Relaxed structures: P63/mmc InSe(0001) on P-4m2 CdZnTe2(100) [zincblende (110)]

10 cells of InSe(0001) on 5 of CdZnTe2(100), with [14-50] along [02-1]; the film is strained by +4.2% and −3.3% in the plane and −0.3% along its normal. The learned potential PET-MAD placed the film on the substrate, for up to three pairs of terminations. DFT then relaxed up to 6 Å on each side of the interface, with the rest of the substrate held and the rest of the film rigid, and the same atoms of each slab alone.

The interface (25 Cd, 60 In, 60 Se, 50 Te and 25 Zn atoms), relaxed in r2SCAN+rVV10:
220
Lattice="-8.861 6.3806 0 -4.4305 -12.7613 0 0 0 60.48" pbc="T T F"
Te -4.432 -11.117 7.367
Te -8.863 -4.736 7.367
Te -4.432 -4.736 7.367
Te -8.863 1.645 7.367
Te -4.432 1.645 7.367
Zn -6.649 -9.983 8.156
Zn -11.079 -3.602 8.156
Zn -6.649 -3.602 8.156
Zn -2.219 -3.603 8.156
Zn -6.649 2.778 8.156
Cd -4.429 -12.674 9.711
Cd -8.86 -6.293 9.711
Cd -4.429 -6.293 9.711
Cd -8.86 0.088 9.711
Cd -4.429 0.088 9.711
Te -6.646 -8.044 9.881
Te -11.077 -1.663 9.881
Te -6.646 -1.663 9.881
Te -2.216 -1.663 9.881
Te -6.646 4.718 9.881
Te -4.431 -11.034 12.036
Zn -6.646 -9.571 12.036
Te -8.861 -4.653 12.036
Te -4.431 -4.653 12.036
Zn -11.076 -3.19 12.036
Zn -6.646 -3.19 12.036
Zn -2.215 -3.19 12.036
Te -8.861 1.727 12.036
Te -4.431 1.727 12.036
Zn -6.646 3.19 12.036
Te -6.646 -8.108 14.251
Cd -8.861 -6.381 14.251
Cd -4.431 -6.381 14.251
Te -11.076 -1.727 14.251
Te -6.646 -1.727 14.251
Te -2.215 -1.727 14.251
Cd -8.861 0 14.251
Cd -4.431 0 14.251
Cd 0 0 14.251
Te -6.646 4.653 14.251
Te -4.431 -11.034 16.466
Zn -6.646 -9.571 16.466
Te -8.861 -4.653 16.466
Te -4.431 -4.653 16.466
Zn -11.076 -3.19 16.466
Zn -6.646 -3.19 16.466
Zn -2.215 -3.19 16.466
Te -8.861 1.727 16.466
Te -4.431 1.727 16.466
Zn -6.646 3.19 16.466
Te -6.646 -8.108 18.681
Cd -8.861 -6.381 18.681
Cd -4.431 -6.381 18.681
Te -11.076 -1.727 18.681
Te -6.646 -1.727 18.681
Te -2.215 -1.727 18.681
Cd -8.861 0 18.681
Cd -4.431 0 18.681
Cd 0 0 18.681
Te -6.646 4.653 18.681
Te -4.431 -11.034 20.897
Zn -6.646 -9.571 20.897
Te -8.861 -4.653 20.897
Te -4.431 -4.653 20.897
Zn -11.076 -3.19 20.897
Zn -6.646 -3.19 20.897
Zn -2.215 -3.19 20.897
Te -8.861 1.727 20.897
Te -4.431 1.727 20.897
Zn -6.646 3.19 20.897
Te -6.642 -8.123 23.115
Cd -13.286 -6.383 23.1
Cd -8.858 -6.396 23.085
Cd -4.422 -6.396 23.084
Te -11.068 -1.74 23.108
Te -6.63 -1.731 23.096
Te -2.203 -1.748 23.125
Cd -8.852 -0.01 23.089
Cd -4.407 -0.003 23.1
Te -6.646 4.635 23.118
Te -4.435 -11.011 25.315
Te -4.409 -4.67 25.308
Te -8.851 -4.634 25.284
Zn -6.611 -3.175 25.331
Te -8.86 1.703 25.323
Te -4.431 1.726 25.327
Zn -6.661 -9.535 25.389
Zn -11.068 -3.161 25.371
Zn -2.204 -3.176 25.39
Zn -6.66 3.199 25.372
Cd -8.902 -6.799 26.979
Cd -4.426 -6.834 27.023
Cd -8.823 -0.471 27.034
Cd -8.859 5.961 27.01
Cd -4.389 -0.421 27.063
Te -6.592 -1.96 27.625
Te -6.684 -8.256 27.663
Te -11.063 -1.935 27.668
Te -2.181 -1.928 27.679
Te -6.66 4.457 27.653
Se -6.594 -5.519 30.91
Se -10.564 -4.266 30.932
Se -0.376 -0.413 30.918
Se -4.389 0.856 30.887
Se -8.377 2.134 30.896
Se -5.658 -9.383 30.983
Se -9.647 -8.077 30.983
Se -2.628 -6.774 30.978
Se -3.527 -2.98 30.96
Se -7.526 -1.688 31.027
In -4.007 -11.032 32.228
In -7.999 -9.759 32.203
In -4.956 -7.163 32.214
In -8.896 -5.883 32.22
In -1.824 -4.595 32.211
In -5.838 -3.359 32.222
In -9.858 -2.079 32.229
In -2.72 -0.786 32.17
In -6.708 0.515 32.198
In -7.578 4.304 32.174
In -4.04 -11.005 35.013
In -8.033 -9.732 34.999
In -4.932 -7.171 35.004
In -8.914 -5.894 35.009
In -1.825 -4.619 35.005
In -5.818 -3.349 35.005
In -9.808 -2.071 35.009
In -2.715 -0.789 34.986
In -6.698 0.49 34.999
In -7.592 4.311 34.985
Se -5.707 -9.354 36.253
Se -9.694 -8.078 36.253
Se -2.606 -6.801 36.253
Se -6.593 -5.525 36.253
Se -10.581 -4.249 36.253
Se -3.492 -2.973 36.253
Se -7.479 -1.697 36.253
Se -0.39 -0.421 36.253
Se -4.378 0.855 36.253
Se -8.365 2.131 36.253
Se -4.035 -10.986 39.377
Se -8.022 -9.71 39.377
Se -4.921 -7.157 39.377
Se -8.908 -5.881 39.377
Se -1.819 -4.605 39.377
Se -5.807 -3.329 39.377
Se -9.794 -2.053 39.377
Se -2.705 -0.777 39.377
Se -6.693 0.5 39.377
Se -7.579 4.328 39.377
In -5.696 -9.335 40.633
In -9.684 -8.059 40.633
In -2.595 -6.783 40.633
In -6.582 -5.507 40.633
In -10.57 -4.231 40.633
In -3.481 -2.955 40.633
In -7.469 -1.678 40.633
In -0.38 -0.402 40.633
In -4.367 0.874 40.633
In -8.355 2.15 40.633
In -5.693 -9.339 43.427
In -9.681 -8.063 43.427
In -2.592 -6.787 43.427
In -6.58 -5.51 43.427
In -10.567 -4.234 43.427
In -3.478 -2.958 43.427
In -7.466 -1.682 43.427
In -0.377 -0.406 43.427
In -4.364 0.87 43.427
In -8.352 2.146 43.427
Se -4.031 -10.989 44.681
Se -8.019 -9.712 44.681
Se -4.918 -7.16 44.681
Se -8.905 -5.884 44.681
Se -1.816 -4.608 44.681
Se -5.804 -3.332 44.681
Se -9.791 -2.056 44.681
Se -2.702 -0.78 44.681
Se -6.69 0.497 44.681
Se -7.576 4.325 44.681
Se -5.71 -9.359 47.807
Se -9.697 -8.083 47.807
Se -2.609 -6.807 47.807
Se -6.596 -5.531 47.807
Se -10.584 -4.255 47.807
Se -3.495 -2.979 47.807
Se -7.482 -1.703 47.807
Se -0.393 -0.427 47.807
Se -4.381 0.85 47.807
Se -8.368 2.126 47.807
In -4.047 -11.009 49.06
In -8.035 -9.733 49.06
In -4.934 -7.181 49.06
In -8.921 -5.905 49.06
In -1.832 -4.629 49.06
In -5.82 -3.353 49.06
In -9.807 -2.076 49.06
In -2.718 -0.8 49.06
In -6.706 0.476 49.06
In -7.592 4.304 49.06
In -4.059 -11.01 51.857
In -8.046 -9.734 51.857
In -4.945 -7.182 51.857
In -8.932 -5.906 51.857
In -1.843 -4.63 51.857
In -5.831 -3.353 51.857
In -9.819 -2.077 51.857
In -2.73 -0.801 51.857
In -6.717 0.475 51.857
In -7.603 4.303 51.857
Se -5.721 -9.36 53.113
Se -9.709 -8.084 53.113
Se -2.62 -6.808 53.113
Se -6.607 -5.532 53.113
Se -10.595 -4.255 53.113
Se -3.506 -2.979 53.113
Se -7.493 -1.703 53.113
Se -0.405 -0.427 53.113
Se -4.392 0.849 53.113
Se -8.38 2.125 53.113

The strained slab of P63/mmc InSe(0001) alone (60 In and 60 Se atoms), relaxed in r2SCAN+rVV10:
120
Lattice="-8.861 6.3806 0 -4.4305 -12.7613 0 0 0 35.84" pbc="T T F"
Se -5.708 -9.36 6.839
Se -9.695 -8.084 6.839
Se -2.608 -6.807 6.84
Se -6.593 -5.53 6.839
Se -10.582 -4.256 6.839
Se -3.492 -2.979 6.838
Se -7.481 -1.703 6.839
Se -0.391 -0.427 6.838
Se -4.378 0.848 6.839
Se -8.366 2.126 6.839
In -4.046 -11.01 8.095
In -8.034 -9.734 8.095
In -4.935 -7.181 8.095
In -8.919 -5.904 8.095
In -1.831 -4.628 8.095
In -5.817 -3.351 8.095
In -9.806 -2.076 8.095
In -2.716 -0.801 8.095
In -6.704 0.476 8.095
In -7.59 4.304 8.095
In -4.044 -11.001 10.89
In -8.031 -9.726 10.889
In -4.93 -7.172 10.889
In -8.917 -5.897 10.889
In -1.828 -4.621 10.889
In -5.815 -3.345 10.889
In -9.803 -2.069 10.889
In -2.715 -0.792 10.889
In -6.702 0.484 10.889
In -7.588 4.312 10.889
Se -5.707 -9.354 12.143
Se -9.694 -8.078 12.143
Se -2.606 -6.801 12.143
Se -6.593 -5.525 12.143
Se -10.581 -4.249 12.143
Se -3.492 -2.973 12.143
Se -7.479 -1.697 12.143
Se -0.39 -0.421 12.143
Se -4.378 0.855 12.143
Se -8.365 2.131 12.143
Se -4.035 -10.986 15.266
Se -8.022 -9.71 15.266
Se -4.921 -7.157 15.266
Se -8.908 -5.881 15.266
Se -1.819 -4.605 15.266
Se -5.807 -3.329 15.266
Se -9.794 -2.053 15.266
Se -2.705 -0.777 15.266
Se -6.693 0.5 15.266
Se -7.579 4.328 15.266
In -5.696 -9.335 16.522
In -9.684 -8.059 16.522
In -2.595 -6.783 16.522
In -6.582 -5.507 16.522
In -10.57 -4.231 16.522
In -3.481 -2.955 16.522
In -7.469 -1.678 16.522
In -0.38 -0.402 16.522
In -4.367 0.874 16.522
In -8.355 2.15 16.522
In -5.693 -9.339 19.316
In -9.681 -8.063 19.316
In -2.592 -6.787 19.316
In -6.58 -5.51 19.316
In -10.567 -4.234 19.316
In -3.478 -2.958 19.316
In -7.466 -1.682 19.316
In -0.377 -0.406 19.316
In -4.364 0.87 19.316
In -8.352 2.146 19.316
Se -4.031 -10.989 20.57
Se -8.019 -9.712 20.57
Se -4.918 -7.16 20.57
Se -8.905 -5.884 20.57
Se -1.816 -4.608 20.57
Se -5.804 -3.332 20.57
Se -9.791 -2.056 20.57
Se -2.702 -0.78 20.57
Se -6.69 0.497 20.57
Se -7.576 4.325 20.57
Se -5.71 -9.359 23.697
Se -9.697 -8.083 23.697
Se -2.609 -6.807 23.697
Se -6.596 -5.531 23.697
Se -10.584 -4.255 23.697
Se -3.495 -2.979 23.697
Se -7.482 -1.703 23.697
Se -0.393 -0.427 23.697
Se -4.381 0.85 23.697
Se -8.368 2.126 23.697
In -4.047 -11.009 24.95
In -8.035 -9.733 24.95
In -4.934 -7.181 24.95
In -8.921 -5.905 24.95
In -1.832 -4.629 24.95
In -5.82 -3.353 24.95
In -9.807 -2.076 24.95
In -2.718 -0.8 24.95
In -6.706 0.476 24.95
In -7.592 4.304 24.95
In -4.059 -11.01 27.746
In -8.046 -9.734 27.746
In -4.945 -7.182 27.746
In -8.932 -5.906 27.746
In -1.843 -4.63 27.746
In -5.831 -3.353 27.746
In -9.819 -2.077 27.746
In -2.73 -0.801 27.746
In -6.717 0.475 27.746
In -7.603 4.303 27.746
Se -5.721 -9.36 29.002
Se -9.709 -8.084 29.002
Se -2.62 -6.808 29.002
Se -6.607 -5.532 29.002
Se -10.595 -4.255 29.002
Se -3.506 -2.979 29.002
Se -7.493 -1.703 29.002
Se -0.405 -0.427 29.002
Se -4.392 0.849 29.002
Se -8.38 2.125 29.002

The interface (25 Cd, 60 In, 60 Se, 50 Te and 25 Zn atoms), relaxed in r2SCAN+rVV10:
220
Lattice="-8.861 6.3806 0 -4.4305 -12.7613 0 0 0 60.48" pbc="T T F"
Te -6.65 -8.296 7.328
Te -11.08 -1.916 7.328
Te -6.65 -1.916 7.328
Te -2.219 -1.916 7.328
Te -6.65 4.465 7.328
Cd -8.865 -6.842 8.047
Cd -4.434 -6.842 8.047
Cd -8.865 -0.461 8.047
Cd -4.434 -0.461 8.047
Cd -8.865 5.92 8.047
Zn -6.648 -9.532 9.634
Zn -11.079 -3.151 9.634
Zn -6.648 -3.151 9.634
Zn -2.218 -3.151 9.634
Zn -6.648 3.23 9.634
Te -4.434 -11.014 9.693
Te -8.864 -4.633 9.693
Te -4.434 -4.633 9.693
Te -8.864 1.747 9.693
Te -4.434 1.747 9.693
Te -6.646 -8.108 11.897
Cd -8.861 -6.381 11.897
Cd -4.431 -6.381 11.897
Te -11.076 -1.727 11.897
Te -6.646 -1.727 11.897
Te -2.215 -1.727 11.897
Cd -8.861 0 11.897
Cd -4.431 0 11.897
Cd 0 0 11.897
Te -6.646 4.653 11.897
Te -4.431 -11.034 14.112
Zn -6.646 -9.571 14.112
Te -8.861 -4.653 14.112
Te -4.431 -4.653 14.112
Zn -11.076 -3.19 14.112
Zn -6.646 -3.19 14.112
Zn -2.215 -3.19 14.112
Te -8.861 1.727 14.112
Te -4.431 1.727 14.112
Zn -6.646 3.19 14.112
Te -6.646 -8.108 16.328
Cd -8.861 -6.381 16.328
Cd -4.431 -6.381 16.328
Te -11.076 -1.727 16.328
Te -6.646 -1.727 16.328
Te -2.215 -1.727 16.328
Cd -8.861 0 16.328
Cd -4.431 0 16.328
Cd 0 0 16.328
Te -6.646 4.653 16.328
Te -4.431 -11.034 18.543
Zn -6.646 -9.571 18.543
Te -8.861 -4.653 18.543
Te -4.431 -4.653 18.543
Zn -11.076 -3.19 18.543
Zn -6.646 -3.19 18.543
Zn -2.215 -3.19 18.543
Te -8.861 1.727 18.543
Te -4.431 1.727 18.543
Zn -6.646 3.19 18.543
Te -6.646 -8.108 20.758
Cd -8.861 -6.381 20.758
Cd -4.431 -6.381 20.758
Te -11.076 -1.727 20.758
Te -6.646 -1.727 20.758
Te -2.215 -1.727 20.758
Cd -8.861 0 20.758
Cd -4.431 0 20.758
Cd 0 0 20.758
Te -6.646 4.653 20.758
Zn -6.65 -9.609 22.926
Zn -11.072 -3.223 22.93
Zn -6.643 -3.212 22.936
Zn -2.208 -3.213 22.936
Zn -6.656 3.158 22.931
Te -4.43 -11.067 23.008
Te -8.854 -4.681 22.993
Te -4.426 -4.675 22.991
Te -8.866 1.684 23.017
Te -4.438 1.69 23.011
Te -6.639 -8.086 25.096
Te -11.054 -1.733 25.129
Te -6.644 -1.721 25.136
Te -2.217 -1.684 25.112
Te -6.659 4.702 25.094
Cd -8.852 -6.355 25.293
Cd -4.401 -6.371 25.272
Cd -4.443 0.041 25.343
Cd -4.44 -12.698 25.352
Cd -8.852 0.028 25.35
Zn -2.19 -3.617 26.839
Zn -6.649 2.778 26.827
Zn -6.669 -9.989 26.858
Zn -11.075 -3.661 26.881
Zn -6.633 -3.668 26.862
Te -8.851 -4.813 27.634
Te -4.386 -4.786 27.581
Te -8.84 1.655 27.643
Te -4.454 1.652 27.646
Te -4.461 -11.107 27.672
Se -1.989 -2.256 30.947
Se -4.192 -8.631 30.957
Se -8.168 -7.363 30.964
Se -12.129 -6.102 30.994
Se -9.082 -3.505 31.03
Se -5.978 -0.974 30.953
Se -9.984 0.289 30.994
Se -2.826 1.568 31.001
Se -6.849 2.851 30.965
Se -5.119 -4.806 31.068
In -6.505 -8.998 32.242
In -10.479 -7.75 32.249
In -11.415 -3.9 32.248
In -4.309 -2.6 32.242
In -1.174 -0.098 32.234
In -5.179 1.199 32.214
In -9.184 2.479 32.217
In -3.431 -6.472 32.264
In -7.45 -5.19 32.273
In -8.288 -1.324 32.259
In -6.517 -9.006 35.039
In -10.503 -7.734 35.042
In -3.417 -6.459 35.046
In -11.395 -3.901 35.041
In -4.3 -2.621 35.04
In -8.289 -1.347 35.048
In -1.202 -0.078 35.034
In -5.191 1.202 35.023
In -9.178 2.48 35.026
In -7.408 -5.182 35.05
Se -4.194 -8.635 36.292
Se -8.182 -7.359 36.292
Se -12.169 -6.083 36.292
Se -5.08 -4.807 36.292
Se -9.068 -3.531 36.292
Se -1.979 -2.255 36.292
Se -5.966 -0.978 36.292
Se -9.954 0.298 36.292
Se -2.865 1.574 36.292
Se -6.853 2.85 36.292
Se -6.51 -8.991 39.416
Se -10.497 -7.715 39.416
Se -3.408 -6.439 39.416
Se -7.396 -5.163 39.416
Se -11.383 -3.886 39.416
Se -4.294 -2.61 39.416
Se -8.282 -1.334 39.416
Se -1.193 -0.058 39.416
Se -5.18 1.218 39.416
Se -9.168 2.494 39.416
In -4.184 -8.617 40.672
In -8.171 -7.341 40.672
In -12.159 -6.064 40.672
In -5.07 -4.788 40.672
In -9.057 -3.512 40.672
In -1.969 -2.236 40.672
In -5.956 -0.96 40.672
In -9.943 0.316 40.672
In -2.855 1.592 40.672
In -6.842 2.868 40.672
In -4.181 -8.62 43.466
In -8.168 -7.344 43.466
In -12.156 -6.068 43.466
In -5.067 -4.792 43.466
In -9.054 -3.516 43.466
In -1.966 -2.24 43.466
In -5.953 -0.964 43.466
In -9.94 0.313 43.466
In -2.852 1.589 43.466
In -6.839 2.865 43.466
Se -6.506 -8.994 44.72
Se -10.494 -7.718 44.72
Se -3.405 -6.442 44.72
Se -7.392 -5.166 44.72
Se -11.38 -3.889 44.72
Se -4.291 -2.613 44.72
Se -8.278 -1.337 44.72
Se -1.19 -0.061 44.72
Se -5.177 1.215 44.72
Se -9.165 2.491 44.72
Se -4.197 -8.641 47.846
Se -8.185 -7.365 47.846
Se -12.172 -6.089 47.846
Se -5.083 -4.813 47.846
Se -9.071 -3.536 47.846
Se -1.982 -2.26 47.846
Se -5.97 -0.984 47.846
Se -9.957 0.292 47.846
Se -2.868 1.568 47.846
Se -6.856 2.844 47.846
In -6.522 -9.015 49.099
In -10.51 -7.739 49.099
In -3.421 -6.462 49.099
In -7.408 -5.186 49.099
In -11.396 -3.91 49.099
In -4.307 -2.634 49.099
In -8.294 -1.358 49.099
In -1.206 -0.082 49.099
In -5.193 1.194 49.099
In -9.181 2.47 49.099
In -6.534 -9.016 51.896
In -10.521 -7.739 51.896
In -3.432 -6.463 51.896
In -7.42 -5.187 51.896
In -11.407 -3.911 51.896
In -4.318 -2.635 51.896
In -8.306 -1.359 51.896
In -1.217 -0.083 51.896
In -5.205 1.193 51.896
In -9.192 2.47 51.896
Se -4.209 -8.641 53.152
Se -8.196 -7.365 53.152
Se -12.184 -6.089 53.152
Se -5.095 -4.813 53.152
Se -9.082 -3.537 53.152
Se -1.993 -2.261 53.152
Se -5.981 -0.985 53.152
Se -9.968 0.292 53.152
Se -2.879 1.568 53.152
Se -6.867 2.844 53.152
